Relaxed point defects in CuHg2Te3 (Imm2)

Each is one defect in a periodic cell, named by the atoms that it adds and removes. Nearby atoms may have rearranged, and its site needn't be the most stable one. Unless it was free, the lattice is the bulk crystal's, which may come from another functional.

One Cu vacancy (Cu7Hg16Te24), relaxed in r2SCAN+rVV10:
47
Lattice="8.799 0 -6.2767 0 0 -12.5535 0 13.3313 -25.1069" pbc="T T T"
Te 4.406 11.301 -36.135
Hg 2.089 11.147 -34.465
Hg 6.58 11.213 -34.336
Te 6.616 8.719 -33.012
Hg 4.402 8.88 -31.269
Te 4.393 11.301 -29.858
Te 0 11.296 -29.847
Cu 6.594 6.666 -28.245
Hg 6.71 11.147 -28.189
Hg 2.219 11.213 -28.06
Te 6.605 8.73 -26.759
Te 2.183 8.719 -26.735
Hg 4.397 8.88 -24.993
Hg 0 8.928 -24.912
Te 0 11.46 -23.752
Te 4.408 6.666 -23.252
Te 0 6.666 -23.246
Cu 2.205 6.666 -21.968
Cu 6.601 6.666 -21.953
Te 2.194 4.602 -20.482
Te 6.616 4.613 -20.458
Te 2.194 8.73 -20.482
Hg 0 4.454 -18.704
Hg 4.402 4.451 -18.716
Hg 0 8.877 -18.704
Te 4.393 2.03 -17.305
Te 0 6.666 -16.97
Te 4.391 6.666 -16.975
Cu 2.198 6.666 -15.677
Hg 6.71 2.185 -15.635
Hg 2.219 2.119 -15.506
Te 2.183 4.613 -14.181
Te 6.605 4.602 -14.205
Te 6.604 0 -13.839
Te 2.131 0 -13.708
Cu 4.394 0 -12.578
Hg 0 4.403 -12.359
Hg 4.397 4.451 -12.439
Te 0 1.872 -11.199
Te 4.406 2.03 -11.028
Hg 2.089 2.185 -9.359
Hg 6.58 2.119 -9.23
Te 2.195 0 -7.562
Te 6.668 0 -7.431
Cu 0 0 -6.267
Cu 4.405 0 -6.301
Te 0 2.035 -4.74
